Relaxed point defects in ZrSnO3 (R-3)

Each is one defect in a periodic cell, named by the atoms that it adds and removes. Nearby atoms may have rearranged, and its site needn't be the most stable one. Unless it was free, the lattice is the bulk crystal's, which may come from another functional.

V in place of one Sn atom (O36Sn11VZr12, charge +1, atomic moments summing to 1.9 μB), loosely relaxed in r2SCAN+rVV10:
60
Lattice="-2.7123 -7.8297 6.7608 -8.1369 1.5659 6.7608 -8.1369 -1.5659 -6.7608" pbc="T T T"
O -9.916 -1.512 -4.432
Zr -8.145 -1.573 -3.306
O -11.837 -1.523 -2.279
O -6.329 -1.51 -2.264
O -9.01 -3.136 -2.22
Sn -10.893 -3.145 -1.174
Sn -5.353 -3.099 -1.167
Sn -10.92 -6.322 1.184
Sn -13.649 -1.596 1.17
Sn -2.625 -1.542 1.19
O -7.184 -3.225 2.119
O -7.291 -6.299 2.179
O -9.959 -4.713 2.25
O -4.454 -4.681 2.197
O -10.018 -1.584 2.163
O -4.494 -1.545 2.238
O -12.668 0.007 2.227
O -7.179 0.048 2.16
O -9.953 -7.893 2.304
O -12.734 -6.253 2.33
O -15.33 -4.638 2.332
O -12.681 -3.181 2.268
O -1.762 -3.171 2.303
O -15.451 -1.561 2.31
V -8.146 -1.557 2.754
Zr -8.111 -4.733 3.218
Zr -5.403 -3.167 3.189
Zr -10.896 -3.146 3.256
Zr -10.89 -0.002 3.264
Zr -5.399 0.035 3.279
Zr -13.545 -7.824 3.43
Zr -8.16 -7.834 3.356
Zr -2.702 -4.679 3.406
Zr -16.271 -3.123 3.441
Zr -13.573 -4.702 3.477
O -8.923 -2.96 4.201
O -6.538 -1.586 4.199
O -8.946 -0.157 4.213
O -6.33 -7.889 4.401
O -3.565 -6.313 4.411
O -8.937 -6.232 4.442
O -6.343 -4.651 4.353
O -3.704 -3.182 4.44
O -11.657 -1.565 4.424
O -11.775 -7.857 4.531
O -14.436 -6.272 4.532
O -17.214 -4.673 4.506
O -11.729 -4.616 4.486
O -14.478 -3.144 4.522
Sn -5.445 -6.239 5.489
Sn -16.333 -6.335 5.585
Sn -10.783 -6.248 5.582
Sn -8.138 -1.566 5.68
Sn -13.558 -4.709 7.838
Sn -8.073 -4.627 7.932
O -12.652 -6.297 8.957
O -7.195 -6.268 9.022
O -9.963 -4.665 8.986
Zr -10.836 -6.227 9.978
O -9.101 -6.331 11.17

V in place of one Sn atom (O36Sn11VZr12, charge -1, atomic moments summing to 3.1 μB), loosely relaxed in r2SCAN+rVV10:
60
Lattice="-2.7123 -7.8297 6.7608 -8.1369 1.5659 6.7608 -8.1369 -1.5659 -6.7608" pbc="T T T"
O -9.913 -1.519 -4.457
Zr -8.132 -1.557 -3.336
O -8.996 -3.134 -2.259
O -11.773 -1.515 -2.255
O -6.339 -1.517 -2.267
Sn -10.856 -3.135 -1.163
Sn -5.426 -3.106 -1.145
Sn -10.879 -6.264 1.201
Sn -13.578 -1.586 1.184
Sn -2.685 -1.548 1.184
V -8.184 -1.534 1.66
O -7.287 -6.276 2.237
O -7.187 -3.234 2.204
O -10.127 -1.597 2.208
O -7.108 0.114 2.195
O -9.944 -7.871 2.294
O -12.716 -6.248 2.317
O -15.344 -4.665 2.318
O -9.95 -4.69 2.296
O -4.479 -4.669 2.251
O -12.677 -3.185 2.306
O -1.782 -3.165 2.283
O -15.427 -1.557 2.29
O -4.515 -1.544 2.275
O -12.668 0.032 2.261
Zr -8.121 -4.691 3.341
Zr -5.44 -3.126 3.303
Zr -10.853 -0.012 3.323
Zr -13.551 -7.829 3.406
Zr -8.137 -7.815 3.373
Zr -2.722 -4.693 3.399
Zr -16.283 -3.127 3.384
Zr -10.871 -3.129 3.371
Zr -5.424 0.011 3.37
Zr -13.568 -4.699 3.458
O -6.344 -7.866 4.445
O -3.56 -6.29 4.443
O -9.052 -3.14 4.421
O -6.315 -1.566 4.42
O -9.033 0.013 4.384
O -11.767 -7.856 4.502
O -14.434 -6.276 4.524
O -8.973 -6.256 4.494
O -17.208 -4.654 4.494
O -11.775 -4.658 4.519
O -6.335 -4.661 4.455
O -14.507 -3.155 4.509
O -3.661 -3.175 4.47
O -11.709 -1.556 4.492
Sn -5.412 -6.261 5.548
Sn -8.141 -1.562 5.519
Sn -16.314 -6.282 5.592
Sn -10.81 -6.28 5.632
Sn -13.573 -4.678 7.891
Sn -8.109 -4.688 7.939
O -12.665 -6.277 8.988
O -9.979 -4.667 9.012
O -7.183 -6.286 9.05
Zr -10.846 -6.278 10.032
O -9.077 -6.287 11.214

V in place of one Sn atom (O36Sn11VZr12, charge -3, atomic moments summing to 2 μB), loosely relaxed in r2SCAN+rVV10:
60
Lattice="-2.7123 -7.8297 6.7608 -8.1369 1.5659 6.7608 -8.1369 -1.5659 -6.7608" pbc="T T T"
O -9.914 -1.571 -4.588
Zr -8.14 -1.587 -3.459
O -8.967 -3.165 -2.366
O -11.727 -1.529 -2.353
O -6.398 -1.541 -2.339
Sn -10.825 -3.158 -1.27
Sn -5.509 -3.158 -1.217
Sn -10.844 -6.28 1.066
Sn -13.476 -1.556 1.101
Sn -2.75 -1.601 1.062
O -9.956 -7.932 2.139
O -7.28 -6.347 2.127
O -12.699 -6.29 2.172
O -15.328 -4.701 2.179
O -9.947 -4.716 2.163
O -4.411 -4.699 2.153
O -12.63 -3.229 2.17
O -1.754 -3.157 2.198
O -4.559 -1.577 2.217
O -7.201 -3.201 2.305
O -15.311 -1.567 2.254
O -12.556 -0.024 2.28
O -9.997 -1.511 2.436
O -7.255 0.069 2.429
Zr -13.578 -7.869 3.243
Zr -8.13 -7.897 3.235
Zr -16.238 -3.148 3.242
Zr -8.09 -4.76 3.294
Zr -13.53 -4.728 3.3
Zr -2.655 -4.722 3.292
Zr -10.813 -3.151 3.29
Zr -5.411 -3.203 3.291
Zr -5.45 -0.053 3.343
V -8.147 -1.552 3.362
Zr -10.824 -0.002 3.636
O -9.057 -6.328 4.338
O -6.281 -4.808 4.335
O -9.075 -3.323 4.315
O -11.789 -7.898 4.377
O -14.381 -6.301 4.391
O -11.781 -4.707 4.41
O -17.119 -4.641 4.395
O -14.484 -3.231 4.406
O -3.579 -3.152 4.382
O -6.174 -1.654 4.363
O -6.598 -7.852 4.52
O -3.451 -6.056 4.546
O -11.802 -1.656 4.502
O -9.665 1.059 5.079
Sn -10.831 -6.312 5.474
Sn -16.194 -6.214 5.531
Sn -5.349 -6.418 5.601
Sn -8.489 -0.628 5.851
Sn -13.472 -4.826 7.936
Sn -8.194 -4.758 7.879
O -7.212 -6.348 8.934
O -9.985 -4.773 9.038
O -12.657 -6.277 9.207
Zr -10.869 -6.28 10.367
O -8.932 -6.226 11.236

V in place of one Sn atom (O36Sn11VZr12, charge -2, atomic moments summing to 2.6 μB), loosely relaxed in r2SCAN+rVV10:
60
Lattice="-2.7123 -7.8297 6.7608 -8.1369 1.5659 6.7608 -8.1369 -1.5659 -6.7608" pbc="T T T"
O -9.928 -1.556 -4.559
Zr -8.132 -1.579 -3.477
O -8.957 -3.153 -2.37
O -6.38 -1.549 -2.366
O -11.693 -1.496 -2.305
Sn -10.782 -3.144 -1.236
Sn -5.483 -3.122 -1.223
Sn -10.819 -6.207 1.133
Sn -13.481 -1.576 1.122
Sn -2.798 -1.59 1.119
O -9.954 -7.89 2.165
O -12.691 -6.256 2.216
O -7.32 -6.245 2.226
O -15.338 -4.697 2.195
O -4.474 -4.629 2.234
O -12.655 -3.214 2.246
O -1.763 -3.16 2.165
O -15.381 -1.56 2.173
O -12.601 0.019 2.235
O -9.927 -4.686 2.298
O -10.144 -1.609 2.268
O -4.557 -1.578 2.297
O -7.094 0.124 2.255
O -7.226 -3.139 2.437
V -8.238 -1.411 2.603
Zr -16.259 -3.133 3.231
Zr -8.135 -7.86 3.26
Zr -13.535 -7.839 3.288
Zr -13.588 -4.726 3.348
Zr -2.669 -4.722 3.282
Zr -10.885 -3.179 3.389
Zr -5.382 -0.008 3.41
Zr -8.101 -4.729 3.483
Zr -5.405 -3.18 3.467
Zr -10.81 0.013 3.462
O -11.761 -7.9 4.41
O -14.424 -6.301 4.432
O -9.049 -6.342 4.436
O -17.137 -4.645 4.379
O -14.502 -3.173 4.398
O -3.534 -3.162 4.428
O -6.525 -7.88 4.466
O -3.453 -6.132 4.469
O -11.837 -4.713 4.476
O -6.314 -4.719 4.488
O -9.181 -3.333 4.544
O -11.73 -1.59 4.522
O -6.043 -1.569 4.585
O -9.528 0.859 4.937
Sn -8.238 -1.361 5.35
Sn -10.855 -6.325 5.544
Sn -16.278 -6.232 5.531
Sn -5.195 -6.647 5.608
Sn -8.159 -4.76 7.874
Sn -13.577 -4.668 7.934
O -7.188 -6.318 9.005
O -9.988 -4.738 8.979
O -12.703 -6.202 9.071
Zr -10.887 -6.303 10.188
O -9.053 -6.304 11.273

V in place of one Sn atom (O36Sn11VZr12, atomic moments summing to 2.6 μB), loosely relaxed in r2SCAN+rVV10:
60
Lattice="-2.7123 -7.8297 6.7608 -8.1369 1.5659 6.7608 -8.1369 -1.5659 -6.7608" pbc="T T T"
O -9.906 -1.515 -4.44
Zr -8.137 -1.564 -3.305
O -11.816 -1.517 -2.29
O -9.006 -3.137 -2.23
O -6.333 -1.527 -2.249
Sn -10.898 -3.137 -1.182
Sn -5.338 -3.117 -1.167
Sn -10.905 -6.33 1.176
Sn -13.645 -1.586 1.168
Sn -2.619 -1.549 1.179
O -7.139 -3.308 2.12
O -10.149 -1.573 2.13
O -7.118 0.167 2.126
O -7.296 -6.311 2.204
O -9.958 -4.728 2.241
O -4.443 -4.684 2.216
O -4.48 -1.552 2.224
O -12.696 0.017 2.233
O -9.947 -7.891 2.308
O -12.723 -6.254 2.315
O -15.339 -4.647 2.323
O -12.705 -3.193 2.257
O -1.764 -3.169 2.303
O -15.452 -1.565 2.312
V -8.137 -1.567 2.813
Zr -8.115 -4.721 3.237
Zr -5.412 -3.158 3.203
Zr -10.886 -3.136 3.226
Zr -10.884 -0.012 3.235
Zr -5.408 0.03 3.247
Zr -13.55 -7.824 3.42
Zr -8.151 -7.838 3.386
Zr -2.7 -4.69 3.425
Zr -16.275 -3.139 3.434
Zr -13.568 -4.709 3.464
O -8.967 -3.006 4.237
O -6.47 -1.572 4.235
O -8.963 -0.12 4.226
O -6.336 -7.885 4.42
O -3.566 -6.302 4.427
O -6.338 -4.658 4.38
O -3.687 -3.179 4.448
O -11.668 -1.569 4.417
O -11.776 -7.856 4.526
O -14.437 -6.277 4.528
O -8.951 -6.243 4.46
O -17.203 -4.678 4.518
O -11.75 -4.621 4.477
O -14.481 -3.15 4.516
Sn -5.435 -6.257 5.513
Sn -16.328 -6.35 5.583
Sn -10.802 -6.234 5.577
Sn -8.138 -1.561 5.652
Sn -13.579 -4.681 7.849
Sn -8.086 -4.632 7.922
O -12.669 -6.268 8.954
O -7.173 -6.256 9.007
O -9.959 -4.639 8.984
Zr -10.833 -6.233 9.952
O -9.091 -6.322 11.161

V in place of one Sn atom (O36Sn11VZr12, charge +2, atomic moments summing to 0.9 μB), loosely relaxed in r2SCAN+rVV10:
60
Lattice="-2.7123 -7.8297 6.7608 -8.1369 1.5659 6.7608 -8.1369 -1.5659 -6.7608" pbc="T T T"
O -9.923 -1.509 -4.456
Zr -8.15 -1.567 -3.338
O -9.015 -3.133 -2.254
O -11.832 -1.53 -2.29
O -6.34 -1.497 -2.275
Sn -10.87 -3.144 -1.164
Sn -5.417 -3.097 -1.145
Sn -10.898 -6.269 1.174
Sn -13.61 -1.59 1.185
Sn -2.651 -1.535 1.162
O -7.292 -6.266 2.205
O -4.489 -4.679 2.196
O -7.251 -3.087 2.172
O -9.853 -1.59 2.243
O -4.509 -1.546 2.239
O -7.231 -0.072 2.2
O -9.945 -7.868 2.295
O -12.726 -6.241 2.318
O -9.953 -4.674 2.295
O -15.327 -4.634 2.301
O -12.636 -3.161 2.312
O -1.771 -3.171 2.274
O -15.437 -1.556 2.299
O -12.629 0.012 2.263
V -8.173 -1.558 2.829
Zr -5.387 -3.164 3.21
Zr -8.173 -7.831 3.348
Zr -8.121 -4.743 3.281
Zr -5.379 0.035 3.301
Zr -13.55 -7.816 3.4
Zr -2.7 -4.677 3.365
Zr -10.914 -3.182 3.387
Zr -16.275 -3.121 3.417
Zr -10.911 0.042 3.377
Zr -13.597 -4.707 3.456
O -6.567 -1.576 4.222
O -8.92 -2.957 4.267
O -8.937 -0.138 4.256
O -6.334 -7.86 4.442
O -3.568 -6.308 4.409
O -6.342 -4.629 4.373
O -3.702 -3.175 4.427
O -11.789 -7.863 4.511
O -14.447 -6.274 4.508
O -8.948 -6.226 4.459
O -17.223 -4.675 4.47
O -11.745 -4.642 4.526
O -14.491 -3.149 4.512
O -11.648 -1.558 4.48
Sn -5.426 -6.198 5.535
Sn -16.333 -6.314 5.579
Sn -10.808 -6.308 5.624
Sn -8.126 -1.548 5.732
Sn -13.565 -4.742 7.85
Sn -8.08 -4.635 7.902
O -12.654 -6.327 8.993
O -7.218 -6.279 9.007
O -9.978 -4.683 8.962
Zr -10.841 -6.205 10.007
O -9.1 -6.332 11.161

V in place of one Sn atom (O36Sn11VZr12, charge +3), relaxed in HSE06:
60
Lattice="-2.7123 -7.8297 6.7608 -8.1369 1.5659 6.7608 -8.1369 -1.5659 -6.7608" pbc="T T T"
O -9.924 -1.511 -4.458
Zr -8.151 -1.57 -3.353
O -9 -3.132 -2.261
O -11.835 -1.519 -2.304
O -6.346 -1.497 -2.287
Sn -10.828 -3.124 -1.169
Sn -5.415 -3.106 -1.18
Sn -10.875 -6.258 1.189
Sn -13.613 -1.587 1.192
Sn -2.667 -1.54 1.18
O -4.509 -4.657 2.242
O -7.329 -2.988 2.176
O -9.778 -1.573 2.2
O -7.327 -0.16 2.172
O -9.934 -7.869 2.302
O -12.724 -6.238 2.305
O -7.3 -6.238 2.254
O -9.927 -4.656 2.31
O -15.328 -4.628 2.297
O -12.617 -3.16 2.301
O -1.776 -3.178 2.28
O -15.44 -1.555 2.298
O -4.55 -1.556 2.254
O -12.612 0.023 2.266
V -8.142 -1.573 2.768
Zr -8.175 -7.85 3.346
Zr -2.679 -4.678 3.348
Zr -5.349 -3.157 3.295
Zr -5.348 0.033 3.333
Zr -13.537 -7.804 3.366
Zr -8.152 -4.773 3.359
Zr -13.599 -4.701 3.43
Zr -10.918 -3.185 3.383
Zr -16.267 -3.115 3.41
Zr -10.908 0.044 3.374
O -8.905 -2.907 4.237
O -6.569 -1.568 4.208
O -8.91 -0.209 4.225
O -6.328 -7.876 4.436
O -3.562 -6.31 4.421
O -6.373 -4.585 4.402
O -3.695 -3.184 4.437
O -11.802 -7.875 4.494
O -14.432 -6.274 4.476
O -8.946 -6.236 4.477
O -17.222 -4.669 4.454
O -11.747 -4.627 4.502
O -14.491 -3.159 4.491
O -11.622 -1.557 4.451
Sn -16.312 -6.31 5.544
Sn -5.443 -6.201 5.529
Sn -10.857 -6.321 5.612
Sn -8.109 -1.549 5.742
Sn -13.569 -4.732 7.894
Sn -8.091 -4.637 7.926
O -12.642 -6.33 9.018
O -7.232 -6.303 9.006
O -10.004 -4.712 8.985
Zr -10.866 -6.191 10.064
O -9.116 -6.367 11.15

V in place of one Sn atom (O36Sn11VZr12, charge +2, atomic moments summing to 0.9 μB), loosely relaxed in HSE06:
60
Lattice="-2.7123 -7.8297 6.7608 -8.1369 1.5659 6.7608 -8.1369 -1.5659 -6.7608" pbc="T T T"
O -9.919 -1.504 -4.441
Zr -8.151 -1.567 -3.333
O -9.01 -3.132 -2.255
O -11.845 -1.523 -2.3
O -6.344 -1.492 -2.277
Sn -10.88 -3.147 -1.193
Sn -5.407 -3.099 -1.171
Sn -10.903 -6.272 1.201
Sn -13.613 -1.59 1.21
Sn -2.651 -1.532 1.192
O -7.297 -6.267 2.213
O -4.488 -4.666 2.201
O -7.252 -3.085 2.184
O -9.837 -1.585 2.247
O -4.523 -1.546 2.248
O -7.239 -0.07 2.208
O -9.941 -7.876 2.305
O -12.733 -6.242 2.335
O -9.947 -4.668 2.3
O -15.321 -4.625 2.316
O -12.629 -3.166 2.318
O -1.769 -3.176 2.286
O -15.443 -1.555 2.313
O -12.623 0.015 2.271
V -8.175 -1.561 2.831
Zr -5.392 -3.164 3.21
Zr -8.12 -4.742 3.275
Zr -5.388 0.037 3.294
Zr -13.552 -7.818 3.407
Zr -8.171 -7.833 3.35
Zr -2.702 -4.679 3.366
Zr -10.909 -3.179 3.381
Zr -16.275 -3.119 3.423
Zr -10.905 0.04 3.37
Zr -13.594 -4.702 3.46
O -6.578 -1.574 4.214
O -8.929 -0.154 4.245
O -8.914 -2.951 4.256
O -6.333 -7.872 4.431
O -3.559 -6.311 4.397
O -8.938 -6.226 4.447
O -6.351 -4.622 4.362
O -3.712 -3.187 4.414
O -11.794 -7.869 4.511
O -14.439 -6.272 4.503
O -17.23 -4.667 4.466
O -11.746 -4.625 4.516
O -14.495 -3.155 4.51
O -11.63 -1.557 4.461
Sn -5.427 -6.198 5.502
Sn -16.335 -6.318 5.554
Sn -10.807 -6.303 5.598
Sn -8.125 -1.554 5.736
Sn -13.56 -4.741 7.869
Sn -8.076 -4.63 7.931
O -12.649 -6.331 8.998
O -7.215 -6.286 9.013
O -9.985 -4.685 8.97
Zr -10.839 -6.209 10.002
O -9.106 -6.338 11.149

V in place of one Sn atom (O36Sn11VZr12, charge +1, atomic moments summing to 1.9 μB), loosely relaxed in HSE06:
60
Lattice="-2.7123 -7.8297 6.7608 -8.1369 1.5659 6.7608 -8.1369 -1.5659 -6.7608" pbc="T T T"
O -9.911 -1.509 -4.419
Zr -8.144 -1.568 -3.3
O -11.841 -1.519 -2.29
O -6.331 -1.503 -2.266
O -9.007 -3.135 -2.227
Sn -10.9 -3.151 -1.19
Sn -5.351 -3.105 -1.183
Sn -10.915 -6.317 1.201
Sn -13.651 -1.592 1.192
Sn -2.627 -1.541 1.21
O -7.187 -3.215 2.133
O -7.294 -6.296 2.19
O -4.455 -4.675 2.202
O -10.012 -1.58 2.176
O -4.504 -1.547 2.245
O -12.665 0.013 2.234
O -7.183 0.046 2.17
O -9.948 -7.895 2.314
O -12.735 -6.254 2.34
O -9.951 -4.701 2.256
O -15.328 -4.632 2.342
O -12.677 -3.186 2.272
O -1.761 -3.177 2.313
O -15.456 -1.561 2.328
V -8.143 -1.559 2.759
Zr -8.111 -4.734 3.22
Zr -5.402 -3.171 3.192
Zr -10.896 -3.141 3.252
Zr -10.891 -0.006 3.26
Zr -5.399 0.036 3.272
Zr -13.548 -7.823 3.431
Zr -8.156 -7.835 3.359
Zr -2.704 -4.685 3.403
Zr -16.273 -3.126 3.446
Zr -13.572 -4.702 3.475
O -8.922 -2.955 4.188
O -6.54 -1.584 4.184
O -8.943 -0.161 4.199
O -6.349 -4.645 4.347
O -6.33 -7.895 4.394
O -3.558 -6.316 4.402
O -8.935 -6.231 4.432
O -3.71 -3.193 4.429
O -11.649 -1.566 4.413
O -11.782 -7.861 4.527
O -14.43 -6.272 4.524
O -17.222 -4.668 4.501
O -11.734 -4.606 4.475
O -14.482 -3.154 4.518
Sn -5.443 -6.241 5.473
Sn -16.334 -6.336 5.566
Sn -10.79 -6.243 5.567
Sn -8.138 -1.563 5.661
Sn -13.554 -4.712 7.857
Sn -8.072 -4.625 7.95
O -12.645 -6.304 8.966
O -7.192 -6.274 9.023
O -9.966 -4.666 8.991
Zr -10.831 -6.227 9.975
O -9.102 -6.339 11.158

V in place of one Sn atom (O36Sn11VZr12, atomic moments summing to 2.7 μB), loosely relaxed in HSE06:
60
Lattice="-2.7123 -7.8297 6.7608 -8.1369 1.5659 6.7608 -8.1369 -1.5659 -6.7608" pbc="T T T"
O -9.899 -1.509 -4.425
Zr -8.139 -1.571 -3.293
O -11.824 -1.512 -2.297
O -9.01 -3.139 -2.231
O -6.338 -1.516 -2.25
Sn -10.908 -3.137 -1.188
Sn -5.341 -3.117 -1.183
Sn -10.905 -6.332 1.201
Sn -13.643 -1.586 1.196
Sn -2.615 -1.55 1.207
O -7.128 -3.323 2.123
O -10.164 -1.574 2.13
O -7.11 0.179 2.125
O -7.303 -6.315 2.214
O -4.437 -4.681 2.218
O -4.484 -1.551 2.237
O -12.697 0.023 2.246
O -9.948 -7.898 2.325
O -12.729 -6.257 2.332
O -9.958 -4.722 2.253
O -15.339 -4.641 2.335
O -12.705 -3.203 2.262
O -1.758 -3.174 2.317
O -15.456 -1.562 2.326
V -8.137 -1.569 2.781
Zr -8.11 -4.724 3.234
Zr -5.408 -3.167 3.199
Zr -10.892 -3.127 3.224
Zr -10.886 -0.019 3.232
Zr -5.411 0.037 3.242
Zr -13.552 -7.828 3.427
Zr -8.151 -7.835 3.394
Zr -2.706 -4.69 3.423
Zr -16.271 -3.13 3.441
Zr -13.57 -4.705 3.468
O -8.969 -3.01 4.213
O -6.463 -1.573 4.207
O -8.964 -0.116 4.202
O -6.337 -7.894 4.413
O -3.551 -6.305 4.418
O -6.344 -4.649 4.376
O -3.693 -3.188 4.442
O -11.659 -1.568 4.416
O -11.779 -7.858 4.523
O -14.431 -6.277 4.521
O -8.95 -6.239 4.454
O -17.211 -4.666 4.51
O -11.754 -4.613 4.468
O -14.484 -3.159 4.516
Sn -5.431 -6.253 5.477
Sn -16.331 -6.344 5.564
Sn -10.805 -6.228 5.572
Sn -8.135 -1.561 5.593
Sn -13.578 -4.685 7.878
Sn -8.082 -4.634 7.943
O -12.66 -6.278 8.966
O -7.165 -6.261 9.012
O -9.957 -4.636 8.996
Zr -10.824 -6.236 9.948
O -9.094 -6.328 11.159

V in place of one Sn atom (O36Sn11VZr12, charge -1, atomic moments summing to 3.2 μB), loosely relaxed in HSE06:
60
Lattice="-2.7123 -7.8297 6.7608 -8.1369 1.5659 6.7608 -8.1369 -1.5659 -6.7608" pbc="T T T"
O -9.903 -1.515 -4.44
Zr -8.13 -1.565 -3.326
O -8.996 -3.137 -2.259
O -11.772 -1.509 -2.264
O -6.344 -1.515 -2.264
Sn -10.862 -3.133 -1.176
Sn -5.409 -3.103 -1.168
Sn -10.879 -6.274 1.227
Sn -13.58 -1.592 1.213
Sn -2.675 -1.553 1.21
V -8.193 -1.506 1.676
O -7.155 -3.289 2.201
O -10.188 -1.6 2.19
O -7.078 0.169 2.179
O -9.939 -7.883 2.31
O -7.308 -6.279 2.251
O -12.72 -6.246 2.333
O -15.339 -4.656 2.331
O -9.945 -4.685 2.307
O -4.465 -4.659 2.254
O -12.685 -3.2 2.32
O -1.773 -3.173 2.301
O -15.432 -1.56 2.307
O -4.527 -1.548 2.276
O -12.674 0.038 2.266
Zr -8.119 -4.688 3.344
Zr -5.438 -3.136 3.299
Zr -10.855 -0.017 3.295
Zr -13.554 -7.829 3.41
Zr -8.137 -7.819 3.384
Zr -2.721 -4.696 3.414
Zr -16.275 -3.129 3.393
Zr -10.876 -3.128 3.365
Zr -5.42 0.019 3.357
Zr -13.57 -4.7 3.474
O -9.042 0.022 4.348
O -6.352 -7.881 4.441
O -3.549 -6.288 4.439
O -6.335 -4.662 4.447
O -9.055 -3.138 4.401
O -6.303 -1.565 4.395
O -11.77 -7.862 4.499
O -14.429 -6.284 4.526
O -8.964 -6.266 4.491
O -17.207 -4.648 4.495
O -11.787 -4.645 4.519
O -14.508 -3.157 4.518
O -3.661 -3.18 4.46
O -11.695 -1.551 4.476
Sn -5.409 -6.28 5.519
Sn -8.14 -1.545 5.486
Sn -16.324 -6.296 5.567
Sn -10.809 -6.292 5.619
Sn -13.591 -4.659 7.923
Sn -8.102 -4.677 7.964
O -12.674 -6.257 8.999
O -9.975 -4.653 9.015
O -7.172 -6.285 9.054
Zr -10.842 -6.271 10.003
O -9.092 -6.302 11.204

V in place of one Sn atom (O36Sn11VZr12, charge -2, atomic moments summing to 2.6 μB), loosely relaxed in HSE06:
60
Lattice="-2.7123 -7.8297 6.7608 -8.1369 1.5659 6.7608 -8.1369 -1.5659 -6.7608" pbc="T T T"
O -9.92 -1.542 -4.536
Zr -8.132 -1.582 -3.456
O -8.962 -3.154 -2.363
O -11.704 -1.494 -2.303
O -6.383 -1.545 -2.35
Sn -10.803 -3.15 -1.249
Sn -5.458 -3.124 -1.227
Sn -13.486 -1.576 1.146
Sn -2.771 -1.585 1.139
Sn -10.835 -6.224 1.151
O -9.954 -7.902 2.186
O -12.696 -6.255 2.248
O -7.313 -6.266 2.23
O -15.335 -4.69 2.223
O -4.469 -4.643 2.232
O -1.752 -3.165 2.181
O -15.383 -1.558 2.202
O -9.939 -4.685 2.283
O -12.662 -3.213 2.264
O -10.167 -1.605 2.273
O -4.553 -1.561 2.281
O -12.601 0.018 2.26
O -7.085 0.157 2.271
O -7.222 -3.154 2.388
V -8.246 -1.39 2.537
Zr -8.143 -7.858 3.278
Zr -13.537 -7.839 3.31
Zr -2.678 -4.708 3.295
Zr -16.255 -3.132 3.251
Zr -13.586 -4.722 3.368
Zr -8.098 -4.727 3.439
Zr -10.881 -3.18 3.373
Zr -5.415 -3.18 3.421
Zr -5.377 -0.003 3.392
Zr -10.808 0.011 3.462
O -11.765 -7.903 4.422
O -14.421 -6.297 4.441
O -9.049 -6.33 4.414
O -17.147 -4.636 4.387
O -14.507 -3.176 4.412
O -3.556 -3.152 4.407
O -6.532 -7.904 4.469
O -3.436 -6.132 4.472
O -11.834 -4.696 4.478
O -6.344 -4.667 4.455
O -9.162 -3.318 4.506
O -11.702 -1.59 4.521
O -6.084 -1.571 4.532
O -9.532 0.871 4.914
Sn -8.204 -1.431 5.337
Sn -10.844 -6.31 5.532
Sn -16.289 -6.241 5.522
Sn -5.164 -6.705 5.604
Sn -13.57 -4.688 7.935
Sn -8.161 -4.745 7.895
O -7.18 -6.307 9.017
O -9.994 -4.73 9.004
O -12.688 -6.229 9.059
Zr -10.887 -6.294 10.189
O -9.063 -6.317 11.271

V in place of one Sn atom (O36Sn11VZr12, charge -3, atomic moments summing to 2.1 μB), loosely relaxed in HSE06:
60
Lattice="-2.7123 -7.8297 6.7608 -8.1369 1.5659 6.7608 -8.1369 -1.5659 -6.7608" pbc="T T T"
O -9.912 -1.56 -4.569
Zr -8.142 -1.589 -3.451
O -8.964 -3.168 -2.371
O -11.732 -1.52 -2.347
O -6.403 -1.539 -2.339
Sn -10.829 -3.157 -1.288
Sn -5.499 -3.159 -1.225
Sn -10.847 -6.283 1.09
Sn -13.478 -1.556 1.126
Sn -2.738 -1.599 1.088
O -7.286 -6.352 2.142
O -9.956 -7.938 2.156
O -12.703 -6.288 2.195
O -15.325 -4.697 2.189
O -9.947 -4.713 2.169
O -4.41 -4.701 2.159
O -12.631 -3.229 2.187
O -1.741 -3.17 2.197
O -4.556 -1.572 2.217
O -7.188 -3.229 2.297
O -15.322 -1.566 2.261
O -12.561 -0.017 2.299
O -10.028 -1.516 2.431
O -7.228 0.094 2.423
Zr -8.14 -7.889 3.248
Zr -16.235 -3.147 3.245
Zr -13.573 -7.87 3.26
Zr -8.095 -4.763 3.292
Zr -13.532 -4.723 3.308
Zr -2.662 -4.714 3.291
Zr -10.812 -3.151 3.292
Zr -5.406 -3.201 3.286
V -8.141 -1.562 3.34
Zr -5.444 -0.053 3.34
Zr -10.823 -0.002 3.624
O -9.06 -6.327 4.338
O -6.29 -4.789 4.325
O -9.075 -3.324 4.302
O -6.171 -1.655 4.344
O -11.789 -7.902 4.384
O -14.382 -6.298 4.388
O -11.788 -4.699 4.411
O -17.125 -4.635 4.387
O -14.489 -3.232 4.403
O -3.58 -3.154 4.371
O -6.6 -7.868 4.515
O -3.438 -6.064 4.531
O -11.788 -1.648 4.503
O -9.664 1.059 5.058
Sn -10.832 -6.304 5.473
Sn -16.205 -6.216 5.516
Sn -5.338 -6.427 5.567
Sn -8.489 -0.634 5.804
Sn -8.192 -4.76 7.895
Sn -13.48 -4.826 7.951
O -7.201 -6.345 8.951
O -9.989 -4.769 9.048
O -12.65 -6.293 9.193
Zr -10.871 -6.281 10.348
O -8.947 -6.233 11.234
